Relaxed structures from a DFT study of Sc on Si's site at the I3 (T2) stacking fault on (0001) in Si (P63/mmc)

They can include metastable forms, forms that only their symmetry keeps from distorting, and reference structures, such as a clean host or a free molecule. Many lattices were held, and may come from another functional. Learned potentials proposed many of the starting structures, and made any amorphous part.

A periodic cell with the fault and a point defect at one site (1 Sc and 239 Si atoms, charge -1), relaxed in r2SCAN:
240
Lattice="11.487 -6.632 0 0 13.264 0 0 0 31.6319" pbc="T T T"
Si 5.743 -3.316 0.027
Si 9.574 -3.318 0.033
Si -0.001 0 0.034
Si 3.826 -0.001 0.033
Si 7.657 0 0.027
Si 1.912 3.315 0.033
Si 5.743 3.316 0.027
Si 9.572 3.318 0.033
Si -0.001 6.632 0.027
Si 3.828 6.632 0.027
Si 7.659 6.631 0.033
Si 1.914 9.95 0.033
Si 5.742 -3.316 2.395
Si 9.575 -3.32 2.405
Si -0.001 -0.001 2.406
Si 3.824 -0.002 2.405
Si 7.658 -0.001 2.396
Si 1.911 3.312 2.405
Si 5.744 3.316 2.395
Si 9.573 3.32 2.405
Si 0 6.63 2.395
Si 3.829 6.631 2.396
Si 7.662 6.63 2.405
Si 1.913 9.952 2.405
Si 7.656 -4.42 3.199
Si 1.909 -1.103 3.219
Si 5.743 -1.106 3.198
Si 9.573 -1.106 3.198
Si 0 2.204 3.219
Si 3.831 2.211 3.199
Si 7.658 2.211 3.198
Si 1.914 5.526 3.198
Si 5.744 5.526 3.198
Si 9.577 5.529 3.219
Si 0 8.84 3.199
Si 3.829 8.843 3.198
Si 7.656 -4.421 5.567
Si 1.911 -1.104 5.597
Si 5.744 -1.107 5.566
Si 9.573 -1.104 5.566
Si 0 2.207 5.598
Si 3.831 2.211 5.567
Si 7.657 2.21 5.566
Si 1.914 5.527 5.566
Si 5.743 5.525 5.566
Si 9.575 5.528 5.598
Si 0 8.84 5.567
Si 3.83 8.842 5.566
Si 5.742 -3.316 6.37
Si 9.566 -3.313 6.373
Si 0 0 6.435
Si 3.835 0.003 6.373
Si 7.658 -0.001 6.365
Si 1.921 3.319 6.373
Si 5.744 3.316 6.371
Si 9.572 3.308 6.373
Si 0 6.631 6.37
Si 3.829 6.631 6.365
Si 7.651 6.635 6.373
Si 1.915 9.94 6.372
Si 5.74 -3.314 8.739
Si 9.565 -3.313 8.739
Si 3.836 0.004 8.738
Si 7.659 0 8.732
Si 1.922 3.319 8.739
Si 5.748 3.317 8.74
Si 9.574 3.307 8.738
Si 0.001 6.627 8.74
Si 3.83 6.631 8.732
Si 7.651 6.636 8.738
Si 1.914 9.939 8.738
Si 0 0 8.838
Si 7.654 -4.419 9.539
Si 5.75 -1.104 9.542
Si 9.569 -1.101 9.542
Si 3.834 2.213 9.539
Si 7.657 2.205 9.542
Si 1.92 5.531 9.542
Si 5.738 5.528 9.542
Si 0.001 8.837 9.539
Si 3.831 8.836 9.542
Si 1.979 -1.143 9.591
Si 0 2.285 9.591
Si 9.509 5.489 9.591
Sc 0 0 11.781
Si 7.658 -4.421 11.907
Si 2.199 -1.269 11.93
Si 5.798 -1.115 11.909
Si 9.553 -1.054 11.909
Si 3.831 2.211 11.907
Si 7.624 2.168 11.91
Si 0.001 2.537 11.931
Si 9.289 5.363 11.931
Si 5.69 5.517 11.91
Si 1.934 5.578 11.909
Si 0.001 8.842 11.907
Si 3.864 8.799 11.909
Si 5.745 -3.317 12.699
Si 9.514 -3.231 12.716
Si 3.933 0.008 12.716
Si 7.658 0 12.71
Si 9.528 3.223 12.716
Si 5.743 3.315 12.699
Si 1.974 3.401 12.716
Si 0 6.633 12.699
Si 3.829 6.631 12.71
Si 7.555 6.64 12.716
Si 1.96 9.854 12.716
Si 0 0 14.678
Si 5.745 -3.317 15.051
Si 9.566 -3.325 15.059
Si 3.824 0.01 15.059
Si 7.659 0 15.059
Si 1.922 3.306 15.059
Si 5.743 3.315 15.052
Si 9.585 3.315 15.059
Si 0.001 6.634 15.051
Si 3.829 6.631 15.059
Si 7.664 6.642 15.059
Si 1.903 9.947 15.058
Si 9.65 -5.571 15.756
Si 3.827 -2.21 15.83
Si 7.658 -2.212 15.848
Si 1.838 1.061 15.757
Si 5.742 1.105 15.848
Si 9.574 1.106 15.848
Si 0 4.419 15.83
Si 3.829 4.419 15.849
Si 7.66 4.422 15.83
Si 1.914 7.738 15.848
Si 5.745 7.738 15.848
Si 0 11.142 15.756
Si 9.585 -5.534 18.147
Si 1.901 1.098 18.147
Si 0 11.069 18.147
Si 3.829 -2.21 18.203
Si 7.658 -2.212 18.217
Si 5.742 1.106 18.217
Si 9.574 1.106 18.217
Si 0 4.421 18.203
Si 3.829 4.42 18.217
Si 7.658 4.421 18.203
Si 1.914 7.738 18.217
Si 5.744 7.738 18.217
Si 5.741 -3.314 19.006
Si 9.576 -3.332 18.984
Si 0 0 18.981
Si 3.814 0.006 18.984
Si 7.658 0 19.008
Si 1.912 3.3 18.984
Si 5.747 3.318 19.006
Si 9.585 3.327 18.984
Si 0 6.629 19.006
Si 3.829 6.632 19.008
Si 7.674 6.638 18.984
Si 1.902 9.959 18.984
Si 9.573 -3.322 21.339
Si -0.001 0 21.335
Si 3.822 0.002 21.339
Si 1.912 3.31 21.339
Si 9.576 3.321 21.339
Si 7.664 6.634 21.339
Si 1.91 9.953 21.339
Si 5.741 -3.315 21.355
Si 7.657 0 21.357
Si 5.744 3.317 21.355
Si -0.001 6.63 21.355
Si 3.829 6.632 21.357
Si 7.659 -4.422 22.143
Si 1.911 -1.103 22.142
Si 5.738 -1.102 22.144
Si 9.572 -1.111 22.144
Si 0 2.207 22.142
Si 3.827 2.21 22.143
Si 7.663 2.214 22.144
Si 1.914 5.521 22.144
Si 5.749 5.53 22.144
Si 9.576 5.529 22.141
Si 0 8.845 22.143
Si 3.823 8.846 22.144
Si 7.658 -4.421 24.515
Si 1.913 -1.104 24.514
Si 5.741 -1.104 24.516
Si 9.572 -1.108 24.516
Si 0 2.21 24.514
Si 3.828 2.211 24.516
Si 7.66 2.212 24.516
Si 1.914 5.525 24.516
Si 5.745 5.528 24.516
Si 9.573 5.528 24.514
Si 0 8.843 24.515
Si 3.826 8.844 24.516
Si 5.743 -3.316 25.317
Si 9.573 -3.318 25.318
Si 0 0 25.317
Si 3.827 0.001 25.318
Si 7.657 0 25.316
Si 1.913 3.314 25.318
Si 5.743 3.317 25.317
Si 9.573 3.318 25.318
Si -0.001 6.632 25.317
Si 3.828 6.632 25.316
Si 7.659 6.633 25.318
Si 1.913 9.95 25.318
Si 5.743 -3.316 27.688
Si 9.572 -3.317 27.688
Si 0 0 27.687
Si 3.827 0.001 27.688
Si 7.657 0 27.687
Si 1.914 3.315 27.688
Si 5.743 3.316 27.688
Si 9.573 3.317 27.688
Si -0.001 6.632 27.688
Si 3.828 6.632 27.687
Si 7.659 6.632 27.688
Si 1.913 9.949 27.688
Si 7.658 -4.421 28.491
Si 1.914 -1.105 28.491
Si 5.742 -1.105 28.489
Si 9.572 -1.106 28.489
Si 0 2.21 28.491
Si 3.828 2.211 28.491
Si 7.658 2.211 28.489
Si 1.914 5.526 28.489
Si 5.744 5.528 28.489
Si 9.573 5.527 28.49
Si -0.001 8.843 28.491
Si 3.828 8.843 28.489
Si 7.659 -4.422 30.862
Si 1.913 -1.105 30.861
Si 5.742 -1.105 30.859
Si 9.572 -1.107 30.859
Si 0 2.209 30.861
Si 3.827 2.21 30.862
Si 7.659 2.211 30.859
Si 1.914 5.525 30.859
Si 5.744 5.527 30.859
Si 9.573 5.527 30.861
Si -0.001 8.844 30.862
Si 3.827 8.843 30.859

A periodic cell with the fault and a point defect at one site (1 Sc and 239 Si atoms, charge -1), relaxed in r2SCAN:
240
Lattice="11.487 -6.632 0 0 13.264 0 0 0 31.6319" pbc="T T T"
Si 9.574 -3.318 0.023
Si 3.829 -0.003 0.023
Si 7.658 -0.002 0.019
Si 1.914 3.314 0.023
Si 5.744 3.314 0.018
Si 9.573 3.315 0.023
Si 0 6.63 0.018
Si 3.829 6.63 0.019
Si 7.659 6.629 0.023
Si 1.915 9.947 0.023
Si 5.744 9.946 0.018
Si 0 13.262 0.024
Si 5.744 -3.317 2.384
Si 9.575 -3.317 2.391
Si 0.001 -0.002 2.392
Si 3.829 -0.003 2.391
Si 7.659 -0.002 2.385
Si 1.914 3.315 2.391
Si 5.745 3.315 2.383
Si 9.572 3.316 2.391
Si 0.001 6.63 2.384
Si 3.83 6.63 2.385
Si 7.659 6.629 2.391
Si 1.916 9.948 2.391
Si 7.657 -4.421 3.183
Si 1.914 -1.106 3.195
Si 5.746 -1.108 3.186
Si 9.574 -1.104 3.186
Si 0.001 2.208 3.195
Si 3.832 2.21 3.183
Si 7.657 2.208 3.185
Si 1.915 5.528 3.186
Si 5.742 5.524 3.186
Si 9.574 5.526 3.195
Si 0.001 8.839 3.183
Si 3.832 8.84 3.186
Si 7.652 -4.419 5.547
Si 3.836 2.213 5.547
Si 0.001 8.834 5.547
Si 1.914 -1.106 5.564
Si 5.748 -1.108 5.552
Si 9.572 -1.102 5.552
Si 0.001 2.208 5.564
Si 7.655 2.206 5.552
Si 1.916 5.53 5.552
Si 5.74 5.524 5.552
Si 9.574 5.526 5.564
Si 3.833 8.838 5.552
Si 9.564 -3.312 6.343
Si 3.838 0.004 6.343
Si 1.924 3.319 6.343
Si 9.573 3.304 6.343
Si 7.65 6.636 6.343
Si 1.915 9.936 6.344
Si 5.742 -3.316 6.36
Si 0 -0.001 6.378
Si 7.658 -0.001 6.359
Si 5.746 3.316 6.36
Si 0 6.628 6.361
Si 3.829 6.63 6.359
Si 9.563 -3.307 8.705
Si 3.842 0.001 8.705
Si 7.658 -0.002 8.729
Si 1.924 3.325 8.705
Si 5.744 3.314 8.732
Si 9.568 3.301 8.705
Si 0 6.63 8.732
Si 3.829 6.63 8.729
Si 7.644 6.633 8.705
Si 1.919 9.933 8.706
Si 5.743 9.946 8.732
Si 0 13.262 8.757
Si 5.747 -1.106 9.533
Si 9.57 -1.104 9.533
Si 0 2.25 9.488
Si 3.826 2.207 9.521
Si 7.657 2.206 9.534
Si 1.917 5.527 9.533
Si 5.741 5.526 9.534
Si 9.538 5.505 9.488
Si 0.001 8.845 9.521
Si 3.83 8.838 9.534
Si 7.662 8.839 9.521
Si 1.949 12.137 9.489
Si 0 2.471 11.802
Si 9.343 5.391 11.801
Si 2.14 12.027 11.803
Si 5.78 -1.11 11.907
Si 9.554 -1.073 11.907
Si 3.826 2.207 11.895
Si 7.637 2.177 11.907
Si 5.705 5.522 11.907
Si 1.931 5.558 11.907
Si 0 8.844 11.895
Si 3.849 8.809 11.907
Si 7.661 8.839 11.895
Sc 11.483 6.63 12.571
Si 9.549 -3.268 12.687
Si 3.883 -0.008 12.687
Si 7.657 -0.002 12.701
Si 5.741 3.313 12.688
Si 9.54 3.269 12.687
Si 1.937 3.364 12.687
Si 0 6.632 12.688
Si 3.828 6.63 12.701
Si 7.603 6.624 12.687
Si 1.946 9.902 12.687
Si 5.745 9.944 12.688
Si 9.575 -3.323 15.044
Si 3.822 -0.001 15.044
Si 7.657 -0.002 15.049
Si 1.911 3.308 15.044
Si 5.739 3.312 15.043
Si 9.576 3.319 15.044
Si 0 6.635 15.043
Si 3.829 6.63 15.049
Si 7.664 6.63 15.044
Si 5.747 9.944 15.043
Si 1.911 9.951 15.044
Si -0.001 13.262 15.186
Si 7.662 -2.214 15.838
Si 5.739 1.1 15.838
Si 9.57 1.108 15.838
Si -0.001 4.421 15.835
Si 3.823 4.418 15.838
Si 7.656 4.419 15.835
Si 1.915 7.74 15.838
Si 5.747 7.731 15.838
Si 3.83 11.051 15.835
Si 1.919 1.107 15.876
Si 9.566 7.739 15.876
Si -0.001 11.045 15.876
Si 7.656 -2.212 18.212
Si 1.932 1.114 18.238
Si 5.743 1.103 18.212
Si 9.571 1.102 18.212
Si -0.001 4.417 18.211
Si 3.829 4.419 18.212
Si 7.659 4.42 18.21
Si 1.914 7.734 18.212
Si 5.742 7.735 18.212
Si 9.553 7.746 18.238
Si -0.001 11.03 18.238
Si 3.826 11.052 18.21
Si 9.57 -3.31 19.019
Si 3.836 -0.004 19.019
Si 7.657 -0.002 19.006
Si 1.916 3.322 19.019
Si 5.745 3.315 19.005
Si 9.566 3.308 19.019
Si -0.001 6.628 19.005
Si 3.828 6.63 19.006
Si 7.65 6.628 19.019
Si 1.92 9.94 19.019
Si 5.741 9.947 19.005
Si -0.001 13.262 18.997
Si -0.001 13.262 21.349
Si 9.572 -3.312 21.365
Si 3.833 -0.006 21.365
Si 7.657 -0.003 21.358
Si 1.912 3.32 21.365
Si 5.742 3.313 21.357
Si 9.566 3.311 21.365
Si -0.001 6.63 21.357
Si 3.828 6.629 21.358
Si 7.652 6.626 21.365
Si 1.919 9.943 21.365
Si 5.743 9.945 21.356
Si 5.746 -1.11 22.157
Si 9.572 -1.103 22.157
Si -0.001 2.207 22.152
Si 3.828 2.208 22.152
Si 7.653 2.206 22.157
Si 1.913 5.529 22.157
Si 5.739 5.522 22.157
Si 9.573 5.525 22.152
Si -0.001 8.841 22.152
Si 3.832 8.838 22.157
Si 7.657 8.84 22.152
Si 1.913 12.157 22.152
Si 5.745 -1.109 24.525
Si 9.573 -1.106 24.525
Si 0 2.208 24.521
Si 3.829 2.208 24.521
Si 7.656 2.207 24.525
Si 1.914 5.526 24.525
Si 5.742 5.523 24.525
Si 9.573 5.525 24.521
Si 0 8.84 24.521
Si 3.831 8.839 24.525
Si 7.658 8.84 24.521
Si 1.914 12.157 24.521
Si 9.572 -3.318 25.32
Si 3.829 -0.003 25.32
Si 7.657 -0.003 25.324
Si 1.914 3.314 25.32
Si 5.742 3.313 25.324
Si 9.572 3.314 25.32
Si 0 6.631 25.324
Si 3.829 6.629 25.324
Si 7.658 6.629 25.32
Si 1.914 9.946 25.32
Si 5.744 9.945 25.324
Si 0 13.261 25.321
Si 9.573 -3.319 27.687
Si 3.829 -0.002 27.687
Si 7.658 -0.002 27.69
Si 1.914 3.313 27.687
Si 5.743 3.313 27.69
Si 9.573 3.314 27.687
Si 0 6.631 27.69
Si 3.829 6.63 27.69
Si 7.659 6.63 27.687
Si 1.914 9.946 27.687
Si 5.744 9.945 27.69
Si 0 13.262 27.688
Si 5.743 -1.107 28.487
Si 9.573 -1.108 28.487
Si 0 2.208 28.487
Si 3.828 2.208 28.488
Si 7.659 2.209 28.487
Si 1.915 5.524 28.487
Si 5.744 5.525 28.487
Si 9.573 5.525 28.487
Si 0 8.842 28.488
Si 3.829 8.841 28.487
Si 7.659 8.84 28.488
Si 1.915 12.157 28.487
Si 5.743 -1.107 30.853
Si 9.573 -1.108 30.854
Si 0.001 2.208 30.855
Si 3.828 2.208 30.855
Si 7.66 2.209 30.854
Si 1.915 5.524 30.854
Si 5.745 5.525 30.854
Si 9.574 5.525 30.855
Si 0.001 8.842 30.855
Si 3.829 8.841 30.853
Si 7.66 8.84 30.855
Si 1.915 12.157 30.855

A periodic cell with the fault and a point defect at one site (1 Sc and 239 Si atoms, charge -1), relaxed in r2SCAN:
240
Lattice="11.487 -6.632 0 0 13.264 0 0 0 31.6319" pbc="T T T"
Si 9.569 -3.317 0.019
Si 3.827 -0.001 0.023
Si 7.658 -0.003 0.015
Si 11.484 -0.001 0.019
Si 1.913 3.314 0.023
Si 5.742 3.314 0.023
Si 9.572 3.315 0.019
Si 3.827 6.632 0.015
Si 7.658 6.631 0.019
Si 11.484 6.629 0.015
Si 1.913 9.945 0.019
Si 5.742 9.945 0.019
Si 9.568 -3.316 2.386
Si 3.828 -0.002 2.39
Si 7.66 -0.004 2.38
Si 11.483 0 2.386
Si 1.913 3.314 2.39
Si 5.742 3.314 2.391
Si 9.574 3.316 2.386
Si 3.827 6.635 2.38
Si 7.659 6.632 2.386
Si 11.481 6.628 2.38
Si 1.913 9.943 2.386
Si 5.742 9.943 2.386
Si 11.48 -4.427 3.177
Si 5.748 -1.11 3.177
Si 9.572 -1.107 3.191
Si 3.828 2.209 3.193
Si 7.662 2.205 3.177
Si 1.914 5.532 3.177
Si 5.742 5.532 3.177
Si 9.571 5.525 3.191
Si -0.001 8.841 3.189
Si 3.828 8.842 3.191
Si 7.657 8.841 3.189
Si 1.907 12.154 3.177
Si 11.474 -4.426 5.54
Si 5.75 -1.116 5.54
Si 7.668 2.206 5.54
Si 1.909 5.537 5.54
Si 5.746 5.537 5.54
Si 1.905 12.148 5.54
Si 9.568 -1.105 5.561
Si 3.828 2.209 5.562
Si 11.486 2.209 5.559
Si 9.574 5.527 5.561
Si 3.827 8.837 5.561
Si 7.656 8.841 5.559
Si 3.827 -0.029 6.318
Si 1.89 3.328 6.317
Si 5.765 3.328 6.318
Si 9.569 -3.317 6.358
Si 0.003 0.001 6.36
Si 7.652 0.001 6.36
Si 11.483 0 6.358
Si 9.573 3.315 6.358
Si 3.827 6.625 6.36
Si 7.658 6.632 6.358
Si 1.913 9.944 6.358
Si 5.742 9.944 6.358
Si 5.743 -3.316 8.73
Si 9.572 -3.32 8.73
Si 0.002 0 8.735
Si 3.828 -0.021 8.673
Si 7.653 0.001 8.734
Si 1.896 3.324 8.672
Si 5.758 3.324 8.672
Si 9.57 3.313 8.729
Si 0 6.63 8.73
Si 3.828 6.626 8.734
Si 7.654 6.63 8.729
Si 1.912 9.948 8.729
Si 3.827 2.209 9.303
Si 1.923 -1.106 9.528
Si 5.733 -1.106 9.528
Si 9.57 -1.106 9.527
Si 0.005 2.216 9.528
Si 7.651 2.217 9.528
Si 11.486 2.209 9.531
Si 1.91 5.516 9.528
Si 5.746 5.516 9.528
Si 9.572 5.526 9.527
Si 3.828 8.84 9.527
Si 7.657 8.841 9.531
Si 7.657 -4.422 11.902
Si 11.44 -4.412 11.905
Si 5.754 -1.152 11.906
Si 9.567 -1.104 11.901
Sc 3.834 2.213 11.889
Si 7.703 2.22 11.905
Si 9.574 5.527 11.901
Si 1.88 5.558 11.906
Si 5.775 5.56 11.905
Si 0 8.841 11.901
Si 3.828 8.837 11.901
Si 1.9 12.112 11.905
Si 9.541 -3.312 12.69
Si 0.003 0.001 12.689
Si 7.651 0.001 12.689
Si 11.465 0.024 12.69
Si 9.604 3.319 12.689
Si 3.827 6.624 12.689
Si 7.677 6.656 12.689
Si 1.903 9.917 12.69
Si 5.754 9.916 12.69
Si 3.826 -0.215 12.783
Si 1.728 3.42 12.783
Si 5.934 3.425 12.786
Si 9.572 -3.314 15.047
Si 7.658 -0.001 15.044
Si 11.484 -0.004 15.047
Si 9.571 3.318 15.047
Si 3.828 6.631 15.044
Si 7.66 6.628 15.047
Si 11.486 6.631 15.044
Si 1.917 9.946 15.047
Si 5.739 9.946 15.047
Si 3.828 -0.044 15.091
Si 1.876 3.336 15.091
Si 5.78 3.336 15.093
Si 9.571 -5.525 15.839
Si 7.655 -2.214 15.839
Si 1.914 1.104 15.837
Si 5.742 1.104 15.836
Si 9.572 1.107 15.839
Si 3.828 4.42 15.836
Si 1.911 7.735 15.839
Si 5.745 7.735 15.839
Si 0.001 11.05 15.839
Si 11.466 -2.201 15.89
Si 7.677 4.432 15.891
Si 3.828 11.029 15.89
Si 9.573 -5.524 18.214
Si 7.653 -2.212 18.214
Si 11.467 -2.201 18.248
Si 1.912 1.103 18.21
Si 5.744 1.103 18.209
Si 9.569 1.107 18.214
Si 3.828 4.422 18.209
Si 7.676 4.431 18.249
Si 1.911 7.732 18.214
Si 5.744 7.733 18.214
Si 3.828 11.031 18.248
Si 0.003 11.052 18.214
Si 9.561 -3.319 19.022
Si 0 -0.001 19.008
Si 3.828 -0.005 19.005
Si 7.656 -0.001 19.008
Si 11.482 0.009 19.022
Si 1.91 3.317 19.005
Si 5.746 3.317 19.005
Si 9.583 3.313 19.022
Si 3.828 6.63 19.008
Si 7.661 6.641 19.022
Si 1.907 9.938 19.022
Si 5.749 9.938 19.022
Si 9.566 -3.32 21.368
Si 3.828 -0.001 21.356
Si 7.657 -0.001 21.358
Si 11.485 0.005 21.369
Si 1.914 3.314 21.355
Si 5.741 3.314 21.355
Si 9.576 3.312 21.369
Si 3.828 6.631 21.358
Si 7.657 6.637 21.368
Si 11.485 6.63 21.358
Si 1.908 9.943 21.368
Si 5.747 9.943 21.369
Si 5.742 -1.106 22.152
Si 9.571 -1.106 22.155
Si -0.001 2.21 22.152
Si 3.828 2.209 22.152
Si 7.656 2.21 22.152
Si 1.913 5.525 22.152
Si 5.742 5.525 22.152
Si 9.572 5.526 22.155
Si -0.001 8.842 22.171
Si 3.828 8.841 22.155
Si 7.657 8.841 22.171
Si 1.914 12.158 22.152
Si 1.914 -1.106 24.521
Si 5.742 -1.106 24.522
Si 9.571 -1.106 24.524
Si -0.001 2.209 24.521
Si 3.828 2.209 24.521
Si 7.656 2.209 24.521
Si 1.914 5.525 24.522
Si 5.742 5.525 24.521
Si 9.572 5.526 24.524
Si -0.001 8.841 24.534
Si 3.828 8.841 24.524
Si 7.657 8.842 24.534
Si 9.573 -3.317 25.323
Si -0.001 -0.001 25.321
Si 3.827 -0.001 25.321
Si 7.656 -0.001 25.321
Si 1.913 3.314 25.321
Si 5.742 3.314 25.32
Si 9.569 3.315 25.323
Si -0.001 6.629 25.323
Si 3.828 6.63 25.321
Si 7.656 6.629 25.323
Si 1.914 9.948 25.323
Si 5.741 9.948 25.323
Si 9.572 -3.318 27.688
Si 3.828 -0.001 27.687
Si 7.656 -0.001 27.688
Si 1.914 3.314 27.688
Si 5.742 3.314 27.687
Si 9.57 3.315 27.688
Si -0.001 6.629 27.688
Si 3.828 6.63 27.688
Si 7.656 6.63 27.688
Si 1.914 9.948 27.688
Si 5.741 9.948 27.688
Si -0.001 13.263 27.688
Si 1.914 -1.106 28.487
Si 5.742 -1.106 28.487
Si 9.571 -1.107 28.485
Si -0.001 2.21 28.487
Si 3.828 2.209 28.487
Si 7.656 2.21 28.487
Si 11.486 2.209 28.485
Si 1.913 5.525 28.487
Si 5.742 5.525 28.487
Si 9.571 5.525 28.485
Si 3.828 8.842 28.485
Si 7.657 8.842 28.485
Si 11.486 -4.422 30.854
Si 5.742 -1.107 30.854
Si 9.572 -1.107 30.85
Si 3.828 2.209 30.855
Si 7.657 2.21 30.854
Si 11.486 2.209 30.851
Si 1.912 5.525 30.854
Si 5.743 5.525 30.854
Si 9.571 5.525 30.85
Si 3.828 8.842 30.85
Si 7.657 8.841 30.851
Si 1.914 12.157 30.854
